Relaxed structures from a DFT study of an adlayer of NH2 on Co/Si-terminated CoSi2(110)

They can include metastable forms and reference structures, such as a clean host or a free molecule. Learned potentials proposed many of the starting structures, and made any amorphous part.

A slab (Co30H20N10Si60), relaxed in rev-vdW-DF2 with the first 54 atoms held:
120
Lattice="11.3475 0 0 -3.7825 10.6985 0 0 0 25" pbc="T T F"
Co 0 0 6
Si 6.935 0.446 6
Si 9.456 1.337 6
Co 5.043 1.783 6
Si 0.63 2.229 6
Si 3.152 3.12 6
Co -1.261 3.566 6
Si 5.674 4.012 6
Si 8.195 4.904 6
Co 3.783 5.349 6
Si -0.63 5.795 6
Si 1.891 6.687 6
Co -2.522 7.132 6
Si 4.413 7.578 6
Si 6.935 8.47 6
Co 2.522 8.915 6
Si -1.891 9.361 6
Si 0.63 10.253 6
Si 1.261 0.446 7.891
Co 8.195 0.892 7.891
Si 3.783 1.337 7.891
Si 6.304 2.229 7.891
Co 1.891 2.675 7.891
Si 8.826 3.12 7.891
Si 0 4.012 7.891
Co 6.935 4.458 7.891
Si 2.522 4.904 7.891
Si 5.043 5.795 7.891
Co 0.63 6.241 7.891
Si 7.565 6.687 7.891
Si -1.261 7.578 7.891
Co 5.674 8.024 7.891
Si 1.261 8.47 7.891
Si 3.782 9.361 7.891
Co -0.63 9.807 7.891
Si 6.304 10.253 7.891
Co 0 0 9.783
Si 6.935 0.446 9.783
Si 9.456 1.337 9.783
Co 5.043 1.783 9.783
Si 0.63 2.229 9.783
Si 3.152 3.12 9.783
Co -1.261 3.566 9.783
Si 5.674 4.012 9.783
Si 8.195 4.904 9.783
Co 3.783 5.349 9.783
Si -0.63 5.795 9.783
Si 1.891 6.687 9.783
Co -2.522 7.132 9.783
Si 4.413 7.578 9.783
Si 6.935 8.47 9.783
Co 2.522 8.915 9.783
Si -1.891 9.361 9.783
Si 0.63 10.253 9.783
Si 1.262 0.418 11.631
Si 3.775 1.385 11.631
Si 6.317 2.21 11.618
Si 8.816 3.151 11.648
Si -0.019 3.969 11.647
Si 7.584 6.729 11.647
Si -1.251 7.548 11.648
Si 1.248 8.489 11.618
Si 3.79 9.313 11.631
Si 6.303 10.28 11.631
Co 8.196 0.892 11.727
Co 1.866 2.675 11.725
Si 2.562 4.894 11.701
Si 5.002 5.804 11.701
Co 5.699 8.024 11.725
Co -0.631 9.806 11.727
Co 6.935 4.49 11.753
Co 0.63 6.208 11.753
Si 6.858 0.351 13.393
Si 9.523 1.346 13.415
Si 0.528 2.189 13.403
Si 5.559 3.983 13.39
Si 8.283 4.973 13.405
Si -0.718 5.726 13.404
Si 2.006 6.715 13.39
Si 7.037 8.51 13.403
Si -1.958 9.353 13.415
Si 0.707 10.347 13.393
Co 5.067 1.813 13.529
Si 3.224 3.053 13.497
Si 4.341 7.646 13.497
Co 2.498 8.885 13.529
Co 0 0 13.582
Co 10.041 3.54 13.65
Co 3.783 5.349 13.695
Co -2.476 7.159 13.65
N 9.741 0.277 14.882
N 6.574 1.342 14.908
N 0.991 9.356 14.908
N -2.176 10.421 14.882
H 2.264 0.505 15.006
N 0.247 3.077 14.973
N 8.495 4.085 14.986
N 5.272 4.732 15.02
N 2.293 5.967 15.02
N -0.931 6.614 14.987
N 7.318 7.621 14.973
H 5.3 10.193 15.005
H 7.355 1.939 15.188
H 0.209 8.759 15.186
H 7.7 3.527 15.3
H 1.002 3.703 15.264
H 6.563 6.995 15.263
H -0.136 7.174 15.3
H 1.655 5.308 15.467
H 5.91 5.391 15.467
H 6.27 0.834 15.74
H 4.893 4.08 15.714
H 2.672 6.62 15.714
H 1.294 9.864 15.741
H 9.945 0.701 15.791
H -0.008 2.495 15.775
H 8.812 4.633 15.79
H -1.245 6.066 15.791
H 7.572 8.202 15.776
H -2.38 9.998 15.791

A slab (Co30H24N12Si60), relaxed in rev-vdW-DF2 with the first 54 atoms held:
126
Lattice="11.3475 0 0 -3.7825 10.6985 0 0 0 25" pbc="T T F"
Co 0 0 6
Si 6.935 0.446 6
Si 9.456 1.337 6
Co 5.043 1.783 6
Si 0.63 2.229 6
Si 3.152 3.12 6
Co -1.261 3.566 6
Si 5.674 4.012 6
Si 8.195 4.904 6
Co 3.783 5.349 6
Si -0.63 5.795 6
Si 1.891 6.687 6
Co -2.522 7.132 6
Si 4.413 7.578 6
Si 6.935 8.47 6
Co 2.522 8.915 6
Si -1.891 9.361 6
Si 0.63 10.253 6
Si 1.261 0.446 7.891
Co 8.195 0.892 7.891
Si 3.783 1.337 7.891
Si 6.304 2.229 7.891
Co 1.891 2.675 7.891
Si 8.826 3.12 7.891
Si 0 4.012 7.891
Co 6.935 4.458 7.891
Si 2.522 4.904 7.891
Si 5.043 5.795 7.891
Co 0.63 6.241 7.891
Si 7.565 6.687 7.891
Si -1.261 7.578 7.891
Co 5.674 8.024 7.891
Si 1.261 8.47 7.891
Si 3.782 9.361 7.891
Co -0.63 9.807 7.891
Si 6.304 10.253 7.891
Co 0 0 9.783
Si 6.935 0.446 9.783
Si 9.456 1.337 9.783
Co 5.043 1.783 9.783
Si 0.63 2.229 9.783
Si 3.152 3.12 9.783
Co -1.261 3.566 9.783
Si 5.674 4.012 9.783
Si 8.195 4.904 9.783
Co 3.783 5.349 9.783
Si -0.63 5.795 9.783
Si 1.891 6.687 9.783
Co -2.522 7.132 9.783
Si 4.413 7.578 9.783
Si 6.935 8.47 9.783
Co 2.522 8.915 9.783
Si -1.891 9.361 9.783
Si 0.63 10.253 9.783
Si 1.262 0.446 11.647
Si 6.356 2.204 11.564
Si 8.817 3.144 11.63
Si 5.045 5.758 11.637
Si 7.528 6.722 11.585
Si 1.255 8.474 11.643
Si 3.765 9.302 11.646
Si 6.322 10.3 11.641
Co 8.194 0.851 11.741
Si 3.793 1.381 11.656
Si -0.036 4.008 11.685
Co 6.939 4.463 11.727
Si 2.548 4.901 11.667
Si -1.27 7.55 11.652
Co -0.628 9.815 11.716
Co 1.898 2.694 11.797
Co 0.619 6.224 11.788
Co 5.667 8.047 11.754
Si 6.893 0.292 13.422
Si 9.521 1.377 13.401
Si 0.517 2.292 13.445
Si 5.572 3.92 13.378
Si 8.299 5.008 13.381
Si 2.006 6.644 13.413
Si 4.341 7.504 13.411
Si 6.999 8.606 13.41
Si -1.969 9.346 13.401
Si 0.735 10.293 13.373
Co 5.211 1.746 13.451
Co 8.714 7.182 13.477
Co 0.007 0.08 13.628
Si 3.287 2.978 13.58
Co 9.986 3.546 13.585
Co 3.841 5.314 13.588
Si -0.757 5.893 13.563
Co 2.518 8.831 13.641
N 8.492 4.1 14.943
N 2.365 5.654 14.916
N 0.907 9.27 14.876
N -2.181 10.384 14.876
N 9.821 0.502 14.986
N 6.596 1.259 14.962
N 0.11 3.206 14.99
N 5.346 4.802 14.955
N 7.301 7.667 14.966
N 4.031 8.346 15.013
H 0.189 8.553 15.027
H 2.206 0.512 15.052
H 1.83 4.826 15.178
H 7.352 1.863 15.291
N 2.923 2.387 15.265
H 7.713 3.531 15.279
H 0.21 4.18 15.321
H 6.095 5.401 15.306
H 6.565 7.043 15.302
H 5.361 10.506 15.301
N -0.421 6.105 15.365
H 4.716 9.008 15.377
H 4.963 4.25 15.728
H 8.915 4.606 15.726
H 0.429 6.585 15.669
H 6.244 0.733 15.766
H 10.071 1.071 15.799
H 3.76 2.291 15.844
H -0.213 2.643 15.781
H 2.147 2.784 15.805
H 2.678 6.113 15.775
H -1.23 6.556 15.802
H 3.734 7.76 15.798
H 7.636 8.21 15.764
H 1.102 9.736 15.766
H -2.419 9.936 15.765

A slab (Co30H24N12Si60), relaxed in rev-vdW-DF2 with the first 54 atoms held:
126
Lattice="11.3475 0 0 -3.7825 10.6985 0 0 0 25" pbc="T T F"
Co 0 0 6
Si 6.935 0.446 6
Si 9.456 1.337 6
Co 5.043 1.783 6
Si 0.63 2.229 6
Si 3.152 3.12 6
Co -1.261 3.566 6
Si 5.674 4.012 6
Si 8.195 4.904 6
Co 3.783 5.349 6
Si -0.63 5.795 6
Si 1.891 6.687 6
Co -2.522 7.132 6
Si 4.413 7.578 6
Si 6.935 8.47 6
Co 2.522 8.915 6
Si -1.891 9.361 6
Si 0.63 10.253 6
Si 1.261 0.446 7.891
Co 8.195 0.892 7.891
Si 3.783 1.337 7.891
Si 6.304 2.229 7.891
Co 1.891 2.675 7.891
Si 8.826 3.12 7.891
Si 0 4.012 7.891
Co 6.935 4.458 7.891
Si 2.522 4.904 7.891
Si 5.043 5.795 7.891
Co 0.63 6.241 7.891
Si 7.565 6.687 7.891
Si -1.261 7.578 7.891
Co 5.674 8.024 7.891
Si 1.261 8.47 7.891
Si 3.782 9.361 7.891
Co -0.63 9.807 7.891
Si 6.304 10.253 7.891
Co 0 0 9.783
Si 6.935 0.446 9.783
Si 9.456 1.337 9.783
Co 5.043 1.783 9.783
Si 0.63 2.229 9.783
Si 3.152 3.12 9.783
Co -1.261 3.566 9.783
Si 5.674 4.012 9.783
Si 8.195 4.904 9.783
Co 3.783 5.349 9.783
Si -0.63 5.795 9.783
Si 1.891 6.687 9.783
Co -2.522 7.132 9.783
Si 4.413 7.578 9.783
Si 6.935 8.47 9.783
Co 2.522 8.915 9.783
Si -1.891 9.361 9.783
Si 0.63 10.253 9.783
Si 1.258 0.414 11.636
Si 3.786 1.369 11.636
Si 6.301 2.197 11.636
Si 8.829 3.153 11.636
Si -0.003 3.98 11.636
Si 2.525 4.936 11.636
Si 5.04 5.763 11.636
Si 7.568 6.719 11.636
Si -1.264 7.546 11.636
Si 1.264 8.502 11.636
Si 3.78 9.329 11.636
Si 6.307 10.285 11.636
Co 8.195 0.892 11.75
Co 1.891 2.675 11.751
Co 6.935 4.458 11.751
Co 0.63 6.241 11.751
Co 5.674 8.024 11.751
Co -0.63 9.807 11.751
Si 6.837 0.399 13.39
Si 9.553 1.385 13.39
Si 0.533 2.182 13.39
Si 3.249 3.167 13.39
Si 5.576 3.966 13.39
Si 8.293 4.951 13.391
Si -0.728 5.748 13.39
Si 1.988 6.734 13.39
Si 4.315 7.531 13.39
Si 7.032 8.517 13.39
Si -1.989 9.315 13.39
Si 0.728 10.3 13.391
Co 0 0 13.62
Co 5.043 1.784 13.623
Co -1.261 3.566 13.622
Co 3.782 5.349 13.62
Co -2.522 7.133 13.623
Co 2.522 8.915 13.622
N 9.79 0.482 14.964
N 6.601 1.3 14.965
N 3.487 2.27 14.967
N 0.296 3.081 14.967
N 8.531 4.051 14.966
N 5.338 4.868 14.964
N 2.225 5.832 14.964
N -0.964 6.649 14.965
N 7.269 7.619 14.967
N 4.078 8.43 14.967
N 0.966 9.4 14.966
N -2.227 10.217 14.964
H 2.33 0.113 15.267
H 2.714 1.678 15.278
H 7.376 1.892 15.268
H 7.758 3.459 15.275
H 1.069 3.672 15.276
H 1.451 5.238 15.268
H 6.112 5.463 15.267
H 6.497 7.027 15.278
H -0.189 7.241 15.269
H 0.193 8.808 15.275
H 4.852 9.021 15.276
H 5.234 10.587 15.267
H 6.31 0.751 15.778
H 10.081 1.031 15.778
H 0.002 2.527 15.776
H 3.781 2.824 15.776
H 5.047 4.321 15.778
H 8.826 4.602 15.777
H -1.255 6.099 15.778
H 2.516 6.38 15.778
H 3.785 7.876 15.776
H 7.563 8.174 15.776
H -2.518 9.67 15.778
H 1.261 9.952 15.777

A slab (Co30H24N12Si60), relaxed in rev-vdW-DF2 with the first 54 atoms held:
126
Lattice="11.3475 0 0 -3.7825 10.6985 0 0 0 25" pbc="T T F"
Co 0 0 6
Si 6.935 0.446 6
Si 9.456 1.337 6
Co 5.043 1.783 6
Si 0.63 2.229 6
Si 3.152 3.12 6
Co -1.261 3.566 6
Si 5.674 4.012 6
Si 8.195 4.904 6
Co 3.783 5.349 6
Si -0.63 5.795 6
Si 1.891 6.687 6
Co -2.522 7.132 6
Si 4.413 7.578 6
Si 6.935 8.47 6
Co 2.522 8.915 6
Si -1.891 9.361 6
Si 0.63 10.253 6
Si 1.261 0.446 7.891
Co 8.195 0.892 7.891
Si 3.783 1.337 7.891
Si 6.304 2.229 7.891
Co 1.891 2.675 7.891
Si 8.826 3.12 7.891
Si 0 4.012 7.891
Co 6.935 4.458 7.891
Si 2.522 4.904 7.891
Si 5.043 5.795 7.891
Co 0.63 6.241 7.891
Si 7.565 6.687 7.891
Si -1.261 7.578 7.891
Co 5.674 8.024 7.891
Si 1.261 8.47 7.891
Si 3.782 9.361 7.891
Co -0.63 9.807 7.891
Si 6.304 10.253 7.891
Co 0 0 9.783
Si 6.935 0.446 9.783
Si 9.456 1.337 9.783
Co 5.043 1.783 9.783
Si 0.63 2.229 9.783
Si 3.152 3.12 9.783
Co -1.261 3.566 9.783
Si 5.674 4.012 9.783
Si 8.195 4.904 9.783
Co 3.783 5.349 9.783
Si -0.63 5.795 9.783
Si 1.891 6.687 9.783
Co -2.522 7.132 9.783
Si 4.413 7.578 9.783
Si 6.935 8.47 9.783
Co 2.522 8.915 9.783
Si -1.891 9.361 9.783
Si 0.63 10.253 9.783
Si 1.254 0.433 11.639
Si 6.359 2.227 11.567
Si 8.804 3.138 11.634
Si -0.01 3.951 11.646
Si 7.576 6.747 11.646
Si -1.238 7.562 11.633
Si 1.206 8.473 11.567
Si 6.311 10.264 11.639
Co 8.198 0.863 11.716
Si 3.801 1.411 11.656
Co 6.928 4.508 11.736
Si 2.565 4.898 11.685
Si 4.998 5.8 11.686
Co 0.637 6.191 11.733
Si 3.765 9.289 11.655
Co -0.633 9.836 11.717
Co 1.895 2.68 11.815
Co 5.67 8.016 11.816
Si 6.876 0.285 13.395
Si 9.505 1.312 13.415
Si 0.495 2.203 13.425
Si 5.552 4.001 13.393
Si 8.284 4.997 13.372
Si -0.717 5.701 13.372
Si 2.012 6.702 13.39
Si 7.071 8.491 13.426
Si -1.94 9.386 13.415
Si 0.69 10.417 13.395
Co 5.218 1.827 13.462
Co 2.348 8.876 13.461
Si 3.268 3.008 13.607
Co 9.978 3.518 13.618
Co 3.779 5.348 13.634
Co -2.411 7.181 13.617
Si 4.296 7.691 13.607
Co 7.564 10.696 13.604
N 9.757 0.301 14.905
N 6.622 1.298 14.919
N 8.43 4.095 14.948
N -0.863 6.608 14.945
N 0.945 9.406 14.922
N -2.194 10.396 14.905
N 0.083 3.102 14.978
N 5.251 4.853 14.982
N 2.305 5.85 14.98
N 7.485 7.59 14.978
H 2.16 0.545 15.096
H 5.402 10.153 15.094
H 7.434 1.853 15.205
H 7.611 3.551 15.231
H -0.046 7.158 15.222
H 0.133 8.855 15.213
N 2.93 2.384 15.304
H 0.624 3.892 15.329
H 6.963 6.787 15.326
N 4.637 8.311 15.302
H 1.708 5.128 15.382
H 5.823 5.595 15.386
H 6.302 0.792 15.748
H 4.878 4.27 15.737
H 2.678 6.433 15.735
H 1.269 9.915 15.747
H 9.999 0.758 15.788
H 3.81 2.216 15.799
H -0.19 2.522 15.776
H 8.779 4.593 15.771
H -1.207 6.113 15.772
H 7.76 8.166 15.778
H 3.76 8.47 15.807
H -2.435 9.937 15.788
H 2.284 2.878 15.93
H 5.299 7.83 15.921

A slab (Co30H24N12Si60), relaxed in rev-vdW-DF2 with the first 54 atoms held:
126
Lattice="11.3475 0 0 -3.7825 10.6985 0 0 0 25" pbc="T T F"
Co 0 0 6
Si 6.935 0.446 6
Si 9.456 1.337 6
Co 5.043 1.783 6
Si 0.63 2.229 6
Si 3.152 3.12 6
Co -1.261 3.566 6
Si 5.674 4.012 6
Si 8.195 4.904 6
Co 3.783 5.349 6
Si -0.63 5.795 6
Si 1.891 6.687 6
Co -2.522 7.132 6
Si 4.413 7.578 6
Si 6.935 8.47 6
Co 2.522 8.915 6
Si -1.891 9.361 6
Si 0.63 10.253 6
Si 1.261 0.446 7.891
Co 8.195 0.892 7.891
Si 3.783 1.337 7.891
Si 6.304 2.229 7.891
Co 1.891 2.675 7.891
Si 8.826 3.12 7.891
Si 0 4.012 7.891
Co 6.935 4.458 7.891
Si 2.522 4.904 7.891
Si 5.043 5.795 7.891
Co 0.63 6.241 7.891
Si 7.565 6.687 7.891
Si -1.261 7.578 7.891
Co 5.674 8.024 7.891
Si 1.261 8.47 7.891
Si 3.782 9.361 7.891
Co -0.63 9.807 7.891
Si 6.304 10.253 7.891
Co 0 0 9.783
Si 6.935 0.446 9.783
Si 9.456 1.337 9.783
Co 5.043 1.783 9.783
Si 0.63 2.229 9.783
Si 3.152 3.12 9.783
Co -1.261 3.566 9.783
Si 5.674 4.012 9.783
Si 8.195 4.904 9.783
Co 3.783 5.349 9.783
Si -0.63 5.795 9.783
Si 1.891 6.687 9.783
Co -2.522 7.132 9.783
Si 4.413 7.578 9.783
Si 6.935 8.47 9.783
Co 2.522 8.915 9.783
Si -1.891 9.361 9.783
Si 0.63 10.253 9.783
Si 1.316 0.436 11.555
Si 3.762 1.367 11.628
Si 6.294 2.186 11.641
Si -0.018 3.982 11.641
Si 2.527 4.96 11.642
Si 5.049 5.782 11.639
Si 7.563 6.702 11.646
Si -1.272 7.519 11.648
Si 1.276 8.502 11.635
Si 3.784 9.352 11.638
Co 1.882 2.707 11.735
Si 8.854 3.116 11.668
Co 6.926 4.434 11.744
Co 5.682 8.034 11.733
Co -0.629 9.772 11.731
Si 6.323 10.31 11.657
Co 8.201 0.9 11.809
Co 0.634 6.248 11.77
Co 0.182 0.004 13.444
Si 6.812 0.469 13.436
Si 0.499 2.177 13.382
Si 3.214 3.224 13.382
Si 5.552 3.959 13.377
Si 8.271 4.888 13.405
Si -0.725 5.73 13.411
Si 2.007 6.764 13.398
Si 4.349 7.604 13.417
Si 7.052 8.557 13.371
Si -1.934 9.226 13.41
Si 0.703 10.288 13.382
Si 9.584 1.202 13.596
Co 4.94 1.778 13.601
Co -1.253 3.552 13.606
Co 3.814 5.408 13.636
Co 2.522 8.962 13.61
Co 8.801 7.067 13.658
N 3.382 2.299 14.942
N 8.579 3.934 14.938
N 7.237 7.643 14.944
N 4.115 8.624 14.898
N 0.967 9.367 14.948
N -2.192 10.21 14.948
N 6.369 1.374 14.992
N 0.247 3.05 14.967
N 5.369 4.856 14.958
N 2.27 5.894 14.985
N -1.008 6.558 15.021
H 4.704 9.46 15.082
H 2.382 0.085 15.248
H 2.569 1.741 15.214
H 8.107 3.073 15.204
H 6.424 7.091 15.227
H 0.233 8.711 15.216
N 9.236 0.606 15.293
H 0.968 3.669 15.339
H 1.545 5.253 15.314
H 6.167 5.423 15.251
H 6.785 2.226 15.367
H -0.3 7.194 15.392
H -0.128 2.478 15.729
H 10.092 0.49 15.84
H 6.066 0.804 15.787
H 3.708 2.803 15.771
H 5.044 4.333 15.776
H 8.836 4.432 15.794
H -1.29 5.949 15.794
H 2.569 6.466 15.779
H 3.87 8.17 15.782
H 7.53 8.185 15.76
H -2.533 9.71 15.772
H 1.23 9.888 15.789
H 8.499 1.012 15.879

A slab (Co30H32N16Si60), relaxed in rev-vdW-DF2 with the first 54 atoms held:
138
Lattice="11.3475 0 0 -3.7825 10.6985 0 0 0 25" pbc="T T F"
Co 0 0 6
Si 6.935 0.446 6
Si 9.456 1.337 6
Co 5.043 1.783 6
Si 0.63 2.229 6
Si 3.152 3.12 6
Co -1.261 3.566 6
Si 5.674 4.012 6
Si 8.195 4.904 6
Co 3.783 5.349 6
Si -0.63 5.795 6
Si 1.891 6.687 6
Co -2.522 7.132 6
Si 4.413 7.578 6
Si 6.935 8.47 6
Co 2.522 8.915 6
Si -1.891 9.361 6
Si 0.63 10.253 6
Si 1.261 0.446 7.891
Co 8.195 0.892 7.891
Si 3.783 1.337 7.891
Si 6.304 2.229 7.891
Co 1.891 2.675 7.891
Si 8.826 3.12 7.891
Si 0 4.012 7.891
Co 6.935 4.458 7.891
Si 2.522 4.904 7.891
Si 5.043 5.795 7.891
Co 0.63 6.241 7.891
Si 7.565 6.687 7.891
Si -1.261 7.578 7.891
Co 5.674 8.024 7.891
Si 1.261 8.47 7.891
Si 3.782 9.361 7.891
Co -0.63 9.807 7.891
Si 6.304 10.253 7.891
Co 0 0 9.783
Si 6.935 0.446 9.783
Si 9.456 1.337 9.783
Co 5.043 1.783 9.783
Si 0.63 2.229 9.783
Si 3.152 3.12 9.783
Co -1.261 3.566 9.783
Si 5.674 4.012 9.783
Si 8.195 4.904 9.783
Co 3.783 5.349 9.783
Si -0.63 5.795 9.783
Si 1.891 6.687 9.783
Co -2.522 7.132 9.783
Si 4.413 7.578 9.783
Si 6.935 8.47 9.783
Co 2.522 8.915 9.783
Si -1.891 9.361 9.783
Si 0.63 10.253 9.783
Si 3.728 1.303 11.55
Si 1.238 0.446 11.637
Si 8.823 3.109 11.611
Si 2.55 4.905 11.639
Si 5.039 5.839 11.612
Si 7.561 6.697 11.644
Si -1.218 7.534 11.589
Si 1.313 8.444 11.641
Si 3.791 9.365 11.646
Si 6.215 2.182 11.704
Si -0.016 4.033 11.664
Co -0.615 9.771 11.698
Si 6.289 10.306 11.661
Co 8.159 0.921 11.829
Co 1.867 2.669 11.756
Co 6.876 4.422 11.758
Co 0.683 6.236 11.818
Co 5.696 8.056 11.805
Si 8.27 5.018 13.316
Si -2.047 9.331 13.279
Si 3.231 3.215 13.367
Si 0.739 10.129 13.385
Si 6.758 0.51 13.524
Si 0.519 2.2 13.487
Co 10.015 3.655 13.496
Si 5.62 3.764 13.507
Co 3.873 5.336 13.472
Co -2.428 7.149 13.496
Co 2.574 8.9 13.501
Co 7.553 10.687 13.506
Si 9.427 1.448 13.582
Co 4.705 1.609 13.567
Si -0.54 5.841 13.592
Si 2.045 6.68 13.573
Si 4.435 7.612 13.567
Si 7.045 8.455 13.555
H 5.99 6.03 14.677
N 5.015 6.318 14.712
N -0.93 7.269 14.734
H -0.38 8.128 14.739
N 9.877 0.213 14.838
N 8.893 2.711 14.833
N -2.108 10.234 14.821
N 3.03 4.15 14.895
N 8.009 5.802 14.925
H 2.38 0.274 14.95
H 7.896 2.992 14.958
N -0.378 4.69 14.987
N 3.965 8.698 15.008
N 1.106 9.324 14.963
H 5.503 10.088 14.955
N 6.19 3.605 15.199
N 7.011 0.622 15.33
N 0.946 2.345 15.28
H 0.3 3.938 15.252
H 2.123 4.382 15.293
H 7.47 6.64 15.297
H 1.163 8.344 15.332
H 3.807 9.706 15.264
N 1.725 6.677 15.418
N 6.855 8.191 15.388
N 4.185 1.429 15.46
H 1.929 2.157 15.488
H 7.787 1.203 15.636
H 3.723 4.013 15.636
H 1.601 9.929 15.623
H 6.146 1.018 15.728
H 9.36 2.698 15.746
H 6.506 4.422 15.722
H 8.627 5.45 15.662
H 0.972 6.06 15.732
H 4.742 6.35 15.699
H -1.178 7.067 15.708
H 3.502 8.162 15.75
H 5.897 8.315 15.733
H -2.205 9.709 15.693
H 10.115 0.547 15.778
H 0.417 1.632 15.787
H 5.654 2.936 15.759
H -0.99 4.847 15.793
H 4.02 0.538 15.935
H 2.571 6.373 15.908
H 7.441 8.88 15.865
H 3.678 2.141 15.99

A slab (Co30H32N16Si60), relaxed in rev-vdW-DF2 with the first 54 atoms held:
138
Lattice="11.3475 0 0 -3.7825 10.6985 0 0 0 25" pbc="T T F"
Co 0 0 6
Si 6.935 0.446 6
Si 9.456 1.337 6
Co 5.043 1.783 6
Si 0.63 2.229 6
Si 3.152 3.12 6
Co -1.261 3.566 6
Si 5.674 4.012 6
Si 8.195 4.904 6
Co 3.783 5.349 6
Si -0.63 5.795 6
Si 1.891 6.687 6
Co -2.522 7.132 6
Si 4.413 7.578 6
Si 6.935 8.47 6
Co 2.522 8.915 6
Si -1.891 9.361 6
Si 0.63 10.253 6
Si 1.261 0.446 7.891
Co 8.195 0.892 7.891
Si 3.783 1.337 7.891
Si 6.304 2.229 7.891
Co 1.891 2.675 7.891
Si 8.826 3.12 7.891
Si 0 4.012 7.891
Co 6.935 4.458 7.891
Si 2.522 4.904 7.891
Si 5.043 5.795 7.891
Co 0.63 6.241 7.891
Si 7.565 6.687 7.891
Si -1.261 7.578 7.891
Co 5.674 8.024 7.891
Si 1.261 8.47 7.891
Si 3.782 9.361 7.891
Co -0.63 9.807 7.891
Si 6.304 10.253 7.891
Co 0 0 9.783
Si 6.935 0.446 9.783
Si 9.456 1.337 9.783
Co 5.043 1.783 9.783
Si 0.63 2.229 9.783
Si 3.152 3.12 9.783
Co -1.261 3.566 9.783
Si 5.674 4.012 9.783
Si 8.195 4.904 9.783
Co 3.783 5.349 9.783
Si -0.63 5.795 9.783
Si 1.891 6.687 9.783
Co -2.522 7.132 9.783
Si 4.413 7.578 9.783
Si 6.935 8.47 9.783
Co 2.522 8.915 9.783
Si -1.891 9.361 9.783
Si 0.63 10.253 9.783
Si 0.078 4.044 11.497
Si 3.86 9.393 11.497
Si 1.244 0.462 11.639
Si 6.323 2.207 11.645
Si 2.518 4.915 11.592
Si 5.027 5.812 11.639
Si -1.242 7.556 11.645
Si 6.301 10.264 11.592
Si 3.797 1.349 11.669
Si 8.858 3.116 11.685
Si 7.579 6.698 11.669
Si 1.293 8.465 11.685
Co 1.874 2.658 11.79
Co 6.956 4.469 11.753
Co 5.656 8.007 11.79
Co -0.61 9.818 11.753
Co 8.197 0.883 11.949
Co 0.632 6.233 11.949
Co -1.036 3.734 13.33
Si 5.485 4.039 13.312
Co 2.747 9.083 13.33
Si -2.08 9.388 13.312
Co 5.055 1.857 13.531
Si 3.108 3.119 13.533
Si 8.348 4.913 13.473
Co 3.676 5.336 13.45
Co -2.51 7.206 13.531
Si 6.89 8.468 13.533
Si 0.782 10.263 13.473
Co 7.458 10.685 13.451
Si 9.589 1.605 13.645
Si 0.572 2.146 13.579
Si 2.024 6.955 13.645
Si 4.354 7.496 13.579
Si 6.911 0.596 13.754
Si -0.654 5.945 13.754
H 1.424 4.667 14.33
H 5.206 10.016 14.331
N 2.376 4.427 14.602
N 6.158 9.776 14.602
N 3.635 2.041 14.904
N 6.533 1.958 14.882
H 7.177 2.755 14.931
N 5.193 4.769 14.946
N -1.033 7.307 14.882
N 7.418 7.39 14.904
H -0.389 8.104 14.931
N -2.372 10.118 14.946
H 3.05 1.236 15.119
N -0.541 4.634 15.096
H 6.833 6.585 15.12
N 3.241 9.983 15.096
N 7.967 4.532 15.23
N 0.402 9.882 15.23
H 1.391 0.424 15.281
H 5.173 5.774 15.281
N 0.895 2.02 15.383
H 6.958 4.599 15.43
N 4.678 7.369 15.383
H -0.607 9.949 15.43
N 9.345 1.702 15.455
H 0.278 4.231 15.547
N 1.78 7.051 15.456
H 4.06 9.578 15.547
H 2.553 4.639 15.587
H 6.336 9.987 15.587
H 8.956 2.626 15.688
H 4.819 4.155 15.674
H -1.332 4.49 15.725
H 1.392 7.976 15.688
H -2.745 9.504 15.675
H 2.45 9.839 15.724
H 6.297 1.686 15.841
H -0.038 1.936 15.824
H 3.889 2.481 15.794
H -1.268 7.035 15.842
H 3.744 7.284 15.825
H 7.672 7.83 15.794
H 8.701 1.018 15.862
H 1.481 2.704 15.859
H 8.403 5.216 15.856
H 1.135 6.368 15.862
H 5.264 8.052 15.859
H 0.838 10.567 15.855
